Crystal record: ZrTi5N (Cm)

ZrTi5N was modelled from Zr6N (P-31m; itself a constructed crystal) by replacing 83.3% of the Zr by Ti in an ordered pattern.

Method
VASP relaxed the cell in r2SCAN, with PBE PAW potentials (N, Ti_sv, Zr_sv), a 520 eV cutoff, Gaussian smearing of 0.1 eV. A copy was also relaxed with PBEsol (VASP), the machine-learned potential PET-OMat-S and BEEF-vdW (VASP).

Computing times, on virtual CPUs of a shared Intel Xeon server
Method | k-points | One run
r2SCAN (VASP) | 8×8×7 | 3.3 min on 4 CPUs
PBEsol (VASP) | 8×8×7 | 2.7 min on 2 CPUs
BEEF-vdW (VASP) | 8×8×7 | 3.3 min on 2 CPUs
PET-OMat-S | n/a | under 1 s on 1 CPU
One run is the wall time to compute the 7-atom cell from scratch, at fixed geometry with those k-points, plus any analysis of its bands, orbitals and charges, which differs between methods.

BEEF-vdW is a GGA with nonlocal correlation for dispersion forces, fitted with surface chemistry in mind. The density of states is a broadened average over interpolated bands, and can be 20% or more from the value at the Fermi level itself.

Structure
The crystal is monoclinic (Cm). Its primitive cell in POSCAR format:
ZrTi5N
1.0
2.6695 -0.0231 4.4374
2.6695 -0.0231 -4.4374
-0.0416 4.8248 0
N Ti Zr
1 5 1
Direct
0 0 0.0061
0.3154 0.969 0.2554
0.6831 0.011 0.7445
0.969 0.3154 0.2554
0.011 0.6831 0.7445
0.6853 0.6853 0.2542
0.3364 0.3364 0.7398

Properties
Method | Formation energy (eV/atom) | Volume per atom (Å³) | Bulk modulus (GPa) | Density of states within 0.4 eV of E_F (states/eV per atom)
r2SCAN | −0.593 | 16.33 | n/a | 0.90
PBEsol | −0.576 | 15.79 | n/a | 1.03
PET-OMat-S | −0.543 | 16.33 | 120 | n/a
BEEF-vdW | −0.485 | 16.35 | n/a | 1.06

It has no band gap in r2SCAN, and the states at the Fermi level are mainly Ti d.

Stability
At 0 K, PET-OMat-S finds no imaginary vibration in a supercell of 56 atoms. Its r2SCAN energy of mixing from Zr6N and Ti6N in the P-31m structure is +27 meV/atom.